Relaxed structures: P6322 Ni3N(0001) on Pm-3m ScPd3(110)

5 cells of Ni3N(0001) on 4 of ScPd3(110), with [1-100] along [001]; the film is strained by +0.2% and −1.8% in the plane and +1.2% along its normal. The learned potential PET-MAD placed the film on the substrate, for up to three pairs of terminations. DFT then relaxed up to 6 Å on each side of the interface, with the rest of the substrate held and the rest of the film rigid, and the same atoms of each slab alone.

The interface (30 N, 90 Ni, 60 Pd and 20 Sc atoms), relaxed in r2SCAN+rVV10:
200
Lattice="-7.9315 0 0 -3.9657 -11.2168 0 0 0 40.32" pbc="T T F"
Pd -7.93 -5.608 7.203
Pd -3.965 -5.608 7.203
Pd -7.93 0 7.203
Pd -3.965 0 7.203
Sc -7.928 -8.407 7.284
Sc -3.962 -8.407 7.284
Sc -7.928 -2.799 7.284
Sc -3.962 -2.799 7.284
Pd -9.913 -9.802 8.438
Pd -5.947 -9.802 8.438
Pd -9.914 -7.019 8.438
Pd -5.948 -7.019 8.438
Pd -5.947 -4.194 8.438
Pd -1.981 -4.194 8.438
Pd -5.948 -1.41 8.438
Pd -1.983 -1.41 8.438
Sc -7.932 -11.215 9.911
Sc -3.966 -11.215 9.911
Pd -7.931 -8.409 9.897
Pd -3.966 -8.409 9.897
Sc -7.932 -5.606 9.911
Sc -3.966 -5.606 9.911
Pd -7.931 -2.8 9.897
Pd -3.966 -2.8 9.897
Pd -9.915 -9.817 11.294
Pd -5.949 -9.817 11.294
Pd -9.915 -7.007 11.295
Pd -5.949 -7.007 11.295
Pd -5.949 -4.208 11.294
Pd -1.983 -4.208 11.294
Pd -5.949 -1.398 11.295
Pd -1.983 -1.398 11.295
Sc -7.931 -8.413 12.687
Sc -3.966 -8.413 12.687
Pd -7.931 -5.608 12.687
Pd -3.966 -5.608 12.687
Sc -7.931 -2.804 12.687
Sc -3.966 -2.804 12.687
Pd -3.966 0 12.687
Pd 0 0 12.687
Pd -9.914 -9.815 14.089
Pd -5.949 -9.815 14.089
Pd -9.914 -7.011 14.089
Pd -5.949 -7.011 14.089
Pd -5.949 -4.206 14.089
Pd -1.983 -4.206 14.089
Pd -5.949 -1.402 14.089
Pd -1.983 -1.402 14.089
Sc -3.966 -11.191 15.481
Pd -7.934 -8.426 15.505
Pd -3.966 -8.395 15.512
Sc -7.933 -5.629 15.48
Sc -3.968 -5.608 15.459
Pd -7.932 -2.805 15.466
Pd -3.967 -2.802 15.481
Sc -3.967 0 15.452
Pd -6.012 -4.207 16.847
Pd -1.928 -4.206 16.846
Pd -6.016 -1.402 16.848
Pd -9.941 -9.801 16.887
Pd -5.931 -9.801 16.881
Pd -9.887 -7.017 16.883
Pd -5.98 -7.017 16.885
Pd -1.915 -1.401 16.853
Pd -3.969 -5.566 18.15
Pd -3.968 -0.04 18.13
Sc -3.968 -2.793 18.193
Pd -3.969 -11.192 18.411
Sc -3.974 -8.471 18.4
Sc -7.936 -8.349 18.382
Pd -7.937 -5.615 18.425
Sc -7.933 -2.797 18.419
Pd -5.878 -4.153 19.548
Pd -2.055 -4.16 19.547
Pd -5.888 -1.419 19.549
Pd -9.742 -9.916 19.599
Pd -6.129 -9.91 19.587
Pd -10.093 -6.93 19.594
Pd -5.785 -6.923 19.596
Pd -2.047 -1.418 19.559
Ni -7.947 -4.988 21.316
Ni -3.992 -2.751 21.342
Ni -7.95 -0.461 21.339
Ni -7.954 -9.452 21.498
Ni -3.99 -7.251 21.522
Ni -1.381 -2.754 21.575
Ni -6.633 -2.735 21.567
Ni -10.622 -9.295 21.73
Ni -5.305 -9.313 21.736
Ni -5.368 -5.078 21.695
Ni -2.638 -5.054 21.694
Ni -5.344 -0.366 21.675
Ni -2.677 -0.339 21.663
Ni -9.272 -7.197 21.788
Ni -6.648 -7.202 21.783
N -3.995 -1.291 22.448
N -3.984 -10.276 22.495
N -7.963 -3.562 22.458
N -7.958 -8.046 22.637
N -3.995 -5.791 22.592
Ni -9.264 -4.284 23.639
Ni -2.694 -2.052 23.612
Ni -7.958 -2.032 23.628
Ni -5.315 -2.044 23.601
Ni -10.646 -11.049 23.678
Ni -7.956 -11.024 23.711
Ni -5.303 -11.011 23.651
Ni -9.296 -8.78 23.735
Ni -5.314 -6.531 23.739
Ni -6.676 -4.295 23.652
Ni -3.973 -4.243 23.677
Ni -6.672 -8.838 23.754
Ni -3.988 -8.781 23.768
Ni -2.713 -6.569 23.752
Ni -7.931 -6.499 23.76
N -5.339 -3.531 24.706
N -1.366 -1.315 24.696
N -9.311 -10.308 24.75
N -5.336 -8.044 24.784
N -9.303 -5.764 24.755
Ni -7.964 -9.563 25.831
Ni -5.361 -9.57 25.831
Ni -10.613 -9.52 25.831
Ni -9.31 -7.289 25.829
Ni -6.65 -7.257 25.839
Ni -3.981 -7.31 25.841
Ni -7.943 -5.048 25.813
Ni -5.337 -5.036 25.807
Ni -2.696 -5.001 25.812
Ni -6.665 -2.778 25.783
Ni -3.994 -2.801 25.785
Ni -1.37 -2.817 25.787
Ni -7.965 -0.572 25.793
Ni -5.355 -0.601 25.805
Ni -2.686 -0.557 25.792
N -4.005 -10.28 26.875
N -7.971 -8.036 26.875
N -4.005 -5.793 26.875
N -7.971 -3.55 26.875
N -4.005 -1.306 26.875
Ni -10.612 -11.046 27.943
Ni -5.351 -11.006 27.939
Ni -9.317 -8.763 27.939
Ni -6.647 -8.803 27.943
Ni -2.681 -6.559 27.943
Ni -5.351 -6.519 27.939
Ni -9.317 -4.276 27.939
Ni -6.647 -4.316 27.943
Ni -2.681 -2.072 27.943
Ni -5.351 -2.033 27.939
Ni -7.957 -11.013 27.954
Ni -3.991 -8.769 27.954
Ni -7.957 -6.526 27.954
Ni -3.991 -4.282 27.954
Ni -7.957 -2.039 27.954
N -9.298 -10.272 29.01
N -5.332 -8.029 29.01
N -9.298 -5.785 29.01
N -5.332 -3.542 29.01
N -1.367 -1.299 29.01
Ni -5.344 -9.551 30.07
Ni -10.628 -9.501 30.061
Ni -7.944 -9.531 30.053
Ni -9.31 -7.307 30.07
Ni -6.662 -7.258 30.061
Ni -3.978 -7.287 30.053
Ni -5.344 -5.064 30.07
Ni -7.944 -5.044 30.053
Ni -2.696 -5.015 30.061
Ni -6.662 -2.771 30.061
Ni -3.978 -2.801 30.053
Ni -1.379 -2.821 30.07
Ni -7.944 -0.557 30.053
Ni -5.344 -0.577 30.07
Ni -2.696 -0.528 30.061
N -4.003 -10.275 31.16
N -7.969 -8.032 31.16
N -4.003 -5.788 31.16
N -7.969 -3.545 31.16
N -4.003 -1.302 31.16
Ni -10.585 -11.041 32.207
Ni -7.974 -10.99 32.22
Ni -5.352 -11.045 32.204
Ni -9.318 -8.802 32.204
Ni -6.619 -8.798 32.207
Ni -4.008 -8.746 32.22
Ni -5.352 -6.558 32.204
Ni -2.653 -6.554 32.207
Ni -7.974 -6.503 32.22
Ni -9.318 -4.315 32.204
Ni -6.619 -4.311 32.207
Ni -4.008 -4.26 32.22
Ni -5.352 -2.071 32.204
Ni -2.653 -2.068 32.207
Ni -7.974 -2.016 32.22
N -9.296 -10.291 33.124
N -5.33 -8.047 33.124
N -9.296 -5.804 33.124
N -5.33 -3.561 33.124
N -1.365 -1.317 33.124

The strained slab of P6322 Ni3N(0001) alone (30 N and 90 Ni atoms), relaxed in r2SCAN+rVV10:
120
Lattice="-7.9315 0 0 -3.9657 -11.2168 0 0 0 25.6" pbc="T T F"
Ni -7.965 -9.594 7.067
Ni -10.554 -9.47 7.077
Ni -5.414 -9.487 7.074
Ni -4 -7.351 7.067
Ni -9.38 -7.244 7.074
Ni -6.588 -7.227 7.077
Ni -7.965 -5.107 7.067
Ni -5.414 -5 7.074
Ni -2.623 -4.983 7.077
Ni -3.999 -2.864 7.067
Ni -1.448 -2.757 7.073
Ni -6.588 -2.74 7.077
Ni -7.965 -0.62 7.067
Ni -5.414 -0.513 7.073
Ni -2.622 -0.497 7.077
N -4.013 -10.248 7.871
N -7.979 -8.005 7.87
N -4.013 -5.761 7.87
N -7.979 -3.518 7.87
N -4.013 -1.275 7.87
Ni -10.646 -11.039 9.112
Ni -7.96 -11.02 9.113
Ni -5.345 -10.993 9.103
Ni -9.311 -8.75 9.103
Ni -6.68 -8.795 9.112
Ni -3.995 -8.776 9.113
Ni -2.715 -6.552 9.112
Ni -7.961 -6.533 9.113
Ni -5.345 -6.507 9.103
Ni -9.311 -4.263 9.103
Ni -6.68 -4.309 9.112
Ni -3.995 -4.289 9.113
Ni -2.715 -2.065 9.112
Ni -7.961 -2.046 9.113
Ni -5.345 -2.02 9.103
N -9.312 -10.271 10.139
N -5.346 -8.027 10.139
N -9.312 -5.784 10.139
N -5.346 -3.541 10.139
N -1.38 -1.297 10.139
Ni -10.632 -9.501 11.223
Ni -7.965 -9.537 11.219
Ni -5.354 -9.54 11.225
Ni -9.32 -7.297 11.225
Ni -6.666 -7.257 11.223
Ni -3.999 -7.294 11.219
Ni -7.965 -5.05 11.219
Ni -5.354 -5.053 11.225
Ni -2.7 -5.014 11.223
Ni -6.666 -2.771 11.223
Ni -3.999 -2.807 11.219
Ni -1.388 -2.81 11.225
Ni -7.965 -0.564 11.219
Ni -5.354 -0.567 11.225
Ni -2.7 -0.527 11.223
N -4.013 -10.272 12.282
N -7.979 -8.029 12.282
N -4.013 -5.786 12.282
N -7.979 -3.542 12.282
N -4.013 -1.299 12.282
Ni -5.359 -10.999 13.346
Ni -9.325 -8.755 13.346
Ni -5.359 -6.512 13.346
Ni -9.325 -4.269 13.346
Ni -5.36 -2.025 13.346
Ni -10.621 -11.039 13.35
Ni -7.965 -11.005 13.361
Ni -6.655 -8.795 13.35
Ni -4 -8.762 13.361
Ni -2.689 -6.552 13.35
Ni -7.965 -6.519 13.361
Ni -6.655 -4.309 13.35
Ni -3.999 -4.275 13.361
Ni -2.689 -2.065 13.35
Ni -7.965 -2.032 13.361
N -9.306 -10.265 14.417
N -5.341 -8.021 14.417
N -9.306 -5.778 14.417
N -5.341 -3.535 14.417
N -1.375 -1.291 14.417
Ni -10.636 -9.494 15.469
Ni -7.952 -9.524 15.46
Ni -5.353 -9.543 15.478
Ni -9.319 -7.3 15.478
Ni -6.671 -7.251 15.469
Ni -3.986 -7.28 15.46
Ni -5.353 -5.057 15.478
Ni -7.952 -5.037 15.46
Ni -2.705 -5.007 15.469
Ni -6.671 -2.764 15.469
Ni -3.986 -2.794 15.46
Ni -1.387 -2.813 15.478
Ni -7.952 -0.55 15.46
Ni -5.353 -0.57 15.478
Ni -2.705 -0.521 15.469
N -4.012 -10.268 16.568
N -7.977 -8.025 16.568
N -4.012 -5.781 16.568
N -7.977 -3.538 16.568
N -4.012 -1.295 16.568
Ni -10.593 -11.034 17.614
Ni -7.983 -10.982 17.628
Ni -5.36 -11.038 17.612
Ni -9.326 -8.794 17.612
Ni -6.628 -8.791 17.614
Ni -4.017 -8.739 17.628
Ni -5.36 -6.551 17.612
Ni -7.983 -6.496 17.628
Ni -2.662 -6.547 17.614
Ni -9.326 -4.308 17.612
Ni -6.628 -4.304 17.614
Ni -4.017 -4.252 17.628
Ni -5.36 -2.064 17.612
Ni -2.662 -2.061 17.614
Ni -7.983 -2.009 17.628
N -9.305 -10.284 18.532
N -5.339 -8.04 18.532
N -9.305 -5.797 18.532
N -5.339 -3.554 18.532
N -1.373 -1.31 18.532

The interface (30 N, 90 Ni, 60 Pd and 20 Sc atoms), relaxed in r2SCAN+rVV10:
200
Lattice="-7.9315 0 0 -3.9657 -11.2168 0 0 0 40.32" pbc="T T F"
Pd -9.913 -9.829 7.182
Pd -5.947 -9.829 7.182
Pd -9.911 -6.992 7.181
Pd -5.946 -6.992 7.181
Pd -5.947 -4.221 7.182
Pd -1.982 -4.221 7.182
Pd -5.946 -1.384 7.181
Pd -1.98 -1.384 7.181
Sc -11.893 -11.212 8.457
Sc -7.928 -11.212 8.457
Pd -7.928 -8.408 8.514
Pd -3.962 -8.408 8.514
Sc -7.928 -5.604 8.457
Sc -3.962 -5.604 8.457
Pd -7.928 -2.799 8.514
Pd -3.962 -2.799 8.514
Pd -9.913 -9.815 9.904
Pd -5.947 -9.815 9.904
Pd -9.913 -7.005 9.904
Pd -5.947 -7.005 9.904
Pd -5.947 -4.206 9.904
Pd -1.981 -4.206 9.904
Pd -5.947 -1.397 9.904
Pd -1.981 -1.397 9.904
Pd -7.93 -11.213 11.286
Pd -3.965 -11.213 11.286
Sc -7.928 -8.411 11.257
Sc -3.963 -8.411 11.257
Pd -7.93 -5.605 11.286
Pd -3.965 -5.605 11.286
Sc -7.928 -2.802 11.257
Sc -3.963 -2.802 11.257
Pd -9.914 -9.815 12.659
Pd -5.949 -9.815 12.659
Pd -9.914 -7.011 12.659
Pd -5.949 -7.011 12.659
Pd -5.949 -4.206 12.659
Pd -1.983 -4.206 12.659
Pd -5.949 -1.402 12.659
Pd -1.983 -1.402 12.659
Pd -7.931 -8.413 14.061
Pd -3.966 -8.413 14.061
Sc -7.931 -5.608 14.061
Sc -3.966 -5.608 14.061
Pd -7.931 -2.804 14.061
Pd -3.966 -2.804 14.061
Sc -3.966 0 14.061
Sc 0 0 14.061
Pd -5.951 -9.815 15.438
Pd -5.949 -1.403 15.436
Pd -9.917 -9.809 15.461
Pd -9.915 -6.998 15.491
Pd -5.95 -6.998 15.482
Pd -5.951 -4.215 15.488
Pd -1.985 -4.218 15.48
Pd -1.983 -1.403 15.463
Sc -7.938 -8.399 16.784
Sc -3.965 -8.397 16.782
Sc -7.944 -2.818 16.779
Sc -3.96 -2.818 16.779
Pd -3.971 -0.001 16.808
Pd 0 -0.001 16.81
Pd -7.935 -5.607 16.892
Pd -3.967 -5.607 16.891
Pd -5.95 -9.813 18.2
Pd -5.956 -1.413 18.2
Pd -9.918 -9.79 18.274
Pd -5.954 -7.03 18.33
Pd -5.949 -4.182 18.347
Pd -1.987 -4.183 18.341
Pd -1.987 -1.408 18.28
Pd -9.92 -7.028 18.373
Sc -11.884 -11.211 19.439
Sc -7.958 -11.206 19.436
Pd -7.874 -8.516 19.596
Pd -4.03 -8.517 19.591
Sc -7.942 -5.608 19.553
Sc -3.969 -5.601 19.55
Pd -7.91 -2.702 19.591
Pd -3.994 -2.68 19.595
Ni -5.954 -7.776 21.304
Ni -1.988 -1.179 21.299
Ni -9.915 -10.099 21.364
Ni -5.946 -3.456 21.356
Ni -9.921 -5.673 21.547
Ni -7.28 -10.063 21.627
Ni -4.659 -10.03 21.625
Ni -8.61 -7.719 21.738
Ni -3.319 -7.74 21.745
Ni -8.589 -3.48 21.74
Ni -3.34 -3.506 21.734
Ni -7.331 -1.168 21.662
Ni -4.609 -1.142 21.662
Ni -7.29 -5.562 21.869
Ni -4.623 -5.573 21.865
N -5.956 -10.971 22.477
N -9.917 -8.674 22.528
N -5.963 -2.019 22.501
N -5.958 -6.528 22.629
N -1.994 -4.227 22.655
Ni -11.242 -9.478 23.64
Ni -3.305 -0.5 23.632
Ni -0.697 -0.506 23.641
Ni -8.633 -9.499 23.655
Ni -5.959 -9.499 23.742
Ni -7.273 -7.253 23.734
Ni -7.252 -2.77 23.672
Ni -4.67 -2.762 23.677
Ni -5.957 -0.49 23.677
Ni -4.669 -7.29 23.754
Ni -9.917 -7.227 23.791
Ni -8.652 -5.011 23.801
Ni -5.93 -4.989 23.847
Ni -3.31 -4.972 23.794
Ni -1.966 -2.697 23.751
N -11.268 -10.976 24.727
N -3.35 -1.982 24.75
N -7.316 -8.77 24.767
N -3.34 -6.505 24.815
N -7.304 -4.228 24.813
Ni -7.327 -10.272 25.832
Ni -9.934 -10.237 25.816
Ni -4.654 -10.223 25.821
Ni -8.616 -7.982 25.846
Ni -5.972 -8.011 25.85
Ni -3.346 -3.49 25.85
Ni -7.307 -1.265 25.815
Ni -1.999 -1.251 25.824
Ni -4.67 -1.227 25.817
Ni -3.366 -8.032 25.851
Ni -9.919 -5.769 25.879
Ni -7.327 -5.761 25.866
Ni -4.646 -5.718 25.877
Ni -5.946 -3.502 25.856
Ni -8.624 -3.447 25.857
N -5.973 -10.975 26.908
N -9.939 -8.732 26.908
N -5.973 -6.488 26.908
N -2.007 -4.245 26.908
N -5.973 -2.002 26.908
Ni -8.615 -9.498 27.976
Ni -5.96 -9.465 27.987
Ni -3.354 -9.458 27.971
Ni -4.649 -7.255 27.976
Ni -9.925 -7.221 27.987
Ni -7.32 -7.215 27.971
Ni -8.615 -5.011 27.976
Ni -5.96 -4.978 27.987
Ni -3.354 -4.971 27.971
Ni -4.649 -2.768 27.976
Ni -7.32 -2.728 27.971
Ni -1.994 -2.735 27.987
Ni -5.96 -0.491 27.987
Ni -3.354 -0.485 27.971
Ni -0.684 -0.525 27.976
N -11.267 -10.967 29.043
N -7.301 -8.724 29.043
N -3.335 -6.481 29.043
N -7.301 -4.237 29.043
N -3.335 -1.994 29.043
Ni -9.912 -10.226 30.086
Ni -7.313 -10.246 30.103
Ni -4.665 -10.197 30.094
Ni -8.631 -7.953 30.094
Ni -5.946 -7.983 30.086
Ni -3.347 -8.003 30.103
Ni -7.313 -5.759 30.103
Ni -9.912 -5.74 30.086
Ni -4.665 -5.71 30.094
Ni -8.631 -3.467 30.094
Ni -5.946 -3.496 30.086
Ni -3.347 -3.516 30.103
Ni -7.313 -1.273 30.103
Ni -1.981 -1.253 30.086
Ni -4.665 -1.223 30.094
N -5.972 -10.971 31.193
N -9.938 -8.727 31.193
N -5.972 -6.484 31.193
N -2.006 -4.241 31.193
N -5.972 -1.997 31.193
Ni -11.286 -9.497 32.237
Ni -8.588 -9.493 32.24
Ni -7.32 -7.254 32.237
Ni -4.622 -7.25 32.24
Ni -8.588 -5.007 32.24
Ni -3.355 -5.01 32.237
Ni -7.32 -2.767 32.237
Ni -4.622 -2.763 32.24
Ni -3.355 -0.524 32.237
Ni -0.656 -0.52 32.24
Ni -5.977 -9.442 32.253
Ni -9.943 -7.198 32.253
Ni -5.977 -4.955 32.253
Ni -2.011 -2.712 32.253
Ni -5.977 -0.468 32.253
N -11.265 -10.986 33.157
N -7.299 -8.743 33.157
N -3.333 -6.5 33.157
N -7.299 -4.256 33.157
N -3.333 -2.013 33.157

The interface (30 N, 90 Ni, 60 Pd and 20 Sc atoms), relaxed in r2SCAN+rVV10:
200
Lattice="-7.9315 0 0 -3.9657 -11.2168 0 0 0 40.32" pbc="T T F"
Pd -9.913 -7.035 6.864
Pd -5.947 -7.035 6.864
Pd -5.947 -1.426 6.864
Pd -1.981 -1.426 6.864
Sc -7.927 -5.616 8.106
Sc -3.961 -5.616 8.106
Sc -7.927 -0.008 8.106
Sc -3.961 -0.008 8.106
Pd -7.929 -8.448 8.167
Pd -3.964 -8.448 8.167
Pd -7.929 -2.84 8.167
Pd -3.964 -2.84 8.167
Pd -9.914 -9.833 9.435
Pd -5.948 -9.833 9.435
Pd -5.948 -4.225 9.435
Pd -1.982 -4.225 9.435
Pd -9.912 -7.015 9.518
Pd -5.946 -7.015 9.518
Pd -5.946 -1.406 9.518
Pd -1.981 -1.406 9.518
Pd -7.931 -11.192 10.874
Pd -3.965 -11.192 10.874
Sc -7.929 -8.411 10.881
Sc -3.963 -8.411 10.881
Pd -7.931 -5.583 10.874
Pd -3.965 -5.583 10.874
Sc -7.929 -2.803 10.881
Sc -3.963 -2.803 10.881
Pd -9.914 -9.815 12.269
Pd -5.949 -9.815 12.269
Pd -9.914 -7.011 12.269
Pd -5.949 -7.011 12.269
Pd -5.949 -4.206 12.269
Pd -1.983 -4.206 12.269
Pd -5.949 -1.402 12.269
Pd -1.983 -1.402 12.269
Pd -7.931 -8.413 13.671
Pd -3.966 -8.413 13.671
Sc -7.931 -5.608 13.671
Sc -3.966 -5.608 13.671
Pd -7.931 -2.804 13.671
Pd -3.966 -2.804 13.671
Sc -3.966 0 13.671
Sc 0 0 13.671
Pd -9.93 -7.003 15.04
Pd -5.924 -4.203 15.04
Pd -9.92 -9.814 15.064
Pd -5.945 -9.806 15.063
Pd -5.919 -6.994 15.089
Pd -1.996 -4.206 15.088
Pd -5.958 -1.402 15.063
Pd -1.972 -1.392 15.051
Sc -7.903 -8.409 16.382
Sc -7.988 -2.816 16.403
Pd -3.974 -11.159 16.502
Sc -3.988 -8.411 16.517
Pd -7.928 -5.6 16.455
Pd -3.932 -5.62 16.539
Sc -3.881 -2.815 16.482
Pd -3.962 -0.052 16.455
Pd -9.875 -7.084 17.741
Pd -5.913 -4.191 17.724
Pd -9.8 -9.836 17.805
Pd -6.031 -9.789 17.82
Pd -6.038 -1.439 17.77
Pd -1.949 -1.381 17.783
Pd -6.021 -6.945 17.867
Pd -1.883 -4.277 17.925
Sc -4.242 -0.273 19.299
Sc -11.41 -11.11 19.448
Sc -4.074 -5.554 19.389
Pd -8.063 -8.501 19.537
Pd -8.196 -2.557 19.588
Sc -7.276 -5.189 19.655
Pd -2.948 -2.772 19.85
Pd -10.782 -8.5 19.875
Pd -5.548 -2.834 19.947
Pd -5.439 -8.326 19.967
Pd -5.867 -11.195 20.099
Pd -9.547 -6.05 20.09
Ni -8.238 -10.017 21.735
Ni -5.673 -1.008 21.797
Ni -10.879 -10.043 21.934
Ni -6.92 -7.709 21.855
Ni -5.579 -5.573 21.854
Ni -1.597 -3.362 21.875
Ni -6.923 -3.315 21.929
Ni -8.258 -0.982 21.927
Ni -9.533 -7.822 21.957
Ni -4.169 -7.668 22.002
Ni -4.238 -3.283 21.986
Ni -3.022 -1.165 21.966
Ni -5.689 -9.861 22.087
Ni -2.945 -5.523 22.058
Ni -8.151 -5.449 22.095
N -4.342 -0.27 22.811
N -4.239 -9.229 22.934
N -8.216 -7.052 22.938
N -4.315 -4.785 22.947
N -8.259 -2.533 22.874
Ni -9.575 -10.758 23.981
Ni -6.952 -10.768 23.988
Ni -4.263 -10.768 24.03
Ni -8.189 -8.564 24.025
Ni -5.646 -4.037 24.021
Ni -6.942 -1.756 23.999
Ni -4.319 -1.769 24.017
Ni -1.667 -1.807 24.002
Ni -10.869 -8.488 24.063
Ni -5.585 -8.5 24.08
Ni -9.565 -6.303 24.055
Ni -6.91 -6.27 24.061
Ni -4.262 -6.261 24.091
Ni -8.241 -4 24.059
Ni -2.97 -3.985 24.065
N -9.555 -9.273 25.089
N -5.597 -7.006 25.134
N -9.575 -4.772 25.095
N -5.629 -2.515 25.077
N -1.653 -0.29 25.062
Ni -8.213 -9.998 26.149
Ni -4.276 -3.258 26.147
Ni -8.237 -1.023 26.139
Ni -2.973 -1.05 26.142
Ni -10.892 -10.031 26.157
Ni -5.618 -10.003 26.158
Ni -9.575 -7.76 26.169
Ni -6.927 -7.791 26.175
Ni -4.242 -7.742 26.178
Ni -8.222 -5.5 26.157
Ni -5.632 -5.487 26.18
Ni -2.954 -5.535 26.177
Ni -6.931 -3.287 26.161
Ni -1.664 -3.254 26.173
Ni -5.625 -1.009 26.156
N -4.279 -9.255 27.223
N -8.245 -7.012 27.223
N -4.279 -4.769 27.223
N -8.245 -2.525 27.223
N -4.279 -0.282 27.223
Ni -9.591 -10.772 28.287
Ni -4.266 -10.765 28.302
Ni -6.921 -10.732 28.291
Ni -10.887 -8.489 28.291
Ni -8.231 -8.522 28.302
Ni -5.626 -8.529 28.287
Ni -9.591 -6.285 28.287
Ni -4.266 -6.279 28.302
Ni -6.921 -6.245 28.291
Ni -8.231 -4.035 28.302
Ni -5.626 -4.042 28.287
Ni -2.955 -4.002 28.291
Ni -6.921 -1.759 28.291
Ni -4.266 -1.792 28.302
Ni -1.66 -1.799 28.287
N -9.573 -9.263 29.358
N -5.607 -7.019 29.358
N -9.573 -4.776 29.358
N -5.607 -2.533 29.358
N -1.641 -0.289 29.358
Ni -10.902 -10.033 30.409
Ni -8.218 -10.004 30.401
Ni -5.619 -9.984 30.418
Ni -6.937 -7.79 30.409
Ni -4.252 -7.761 30.401
Ni -9.585 -7.741 30.418
Ni -8.218 -5.517 30.401
Ni -5.619 -5.497 30.418
Ni -2.971 -5.547 30.409
Ni -6.937 -3.303 30.409
Ni -4.252 -3.274 30.401
Ni -1.653 -3.254 30.418
Ni -2.971 -1.06 30.409
Ni -8.218 -1.03 30.401
Ni -5.619 -1.011 30.418
N -4.278 -9.26 31.509
N -8.244 -7.016 31.509
N -4.278 -4.773 31.509
N -8.244 -2.53 31.509
N -4.278 -0.286 31.509
Ni -4.283 -10.789 32.568
Ni -9.592 -10.733 32.552
Ni -6.894 -10.737 32.555
Ni -10.859 -8.494 32.555
Ni -8.249 -8.545 32.568
Ni -5.626 -8.49 32.552
Ni -6.894 -6.25 32.555
Ni -4.283 -6.302 32.568
Ni -9.592 -6.246 32.552
Ni -8.249 -4.058 32.568
Ni -5.626 -4.003 32.552
Ni -2.928 -4.007 32.555
Ni -6.894 -1.764 32.555
Ni -4.283 -1.815 32.568
Ni -1.661 -1.76 32.552
N -9.571 -9.244 33.472
N -5.605 -7.001 33.472
N -9.571 -4.757 33.472
N -5.605 -2.514 33.472
N -1.639 -0.271 33.472
